AgAu3Cd2O8 (P-1)

This crystal was built from Ag2CdO4 (I41/a; itself a constructed crystal) by replacing 75% of the Ag by Au in an ordered pattern.

Structure relaxed by HSE06 in the program VASP. Relaxed separately: r2SCAN (VASP) and the machine-learned potential MACE-MPA-0.

Computing times, on virtual CPUs of a shared AMD EPYC server
Method | k-points | One run
HSE06 (VASP) | 2×2×2 | 3.1 min on 16 CPUs
r2SCAN (VASP) | 6×6×6 | 3.8 min on 16 CPUs
MACE-MPA-0 | n/a | under 1 s on 1 CPU
One run is the wall time to compute the 14-atom cell from scratch, at fixed geometry with those k-points, plus any analysis of its bands, orbitals and charges, which differs between methods. Semilocal runs correct the energies, forces and stresses of HSE06 (VASP) for a coarse k-mesh, and a single run's time leaves them out.

The HSE06 k-mesh is coarse, which can put its gap about 0.1 eV off.

The crystal is triclinic (P-1). Its primitive cell in POSCAR format:
AgAu3Cd2O8
1.0
-2.9716 2.9869 5.0312
2.9904 -2.9865 5.0419
2.9475 2.9625 -5.031
O Au Ag Cd
8 3 1 2
Direct
0.2479 0.117 0.4566
0.5021 0.133 0.0434
0.8658 0.9079 0.3669
0.8842 0.3421 0.1331
0.6605 0.7935 0.5478
0.0895 0.4565 0.9522
0.541 0.4992 0.6313
0.209 0.7508 0.8687
0.375 0.125 0.25
0.875 0.125 0.75
0.875 0.625 0.75
0.875 0.125 0.25
0.2478 0.7508 0.4997
0.5022 0.4992 0.0003

Cd has 8 O at 2.39 to 2.59 Å; Ag has 4 O at 1.99 to 2.00 Å; Au has 4 O at 1.99 Å.

At 0 K, MACE-MPA-0 finds no imaginary vibration at the zone centre.

Property | HSE06 | r2SCAN | MACE-MPA-0
Band gap (eV) | 2.28 | 1.06 | n/a
Formation energy (eV/atom) | −0.347 | −0.587 | −0.532
Volume per atom (Å³) | 12.71 | 12.70 | 13.34
Bulk modulus (GPa) | n/a | n/a | 98
Harmonic-mean electron mass (m_e) | n/a | 1.309 | n/a
Harmonic-mean hole mass (m_e) | n/a | 2.40 | n/a

In HSE06 the gap is indirect; the valence edge is mainly O p and Au d; the conduction edge is mainly O p and Ag d. In GPAW, PBEsol gives a formation energy of −0.418 eV/atom (while in VASP it gives −0.524 eV/atom).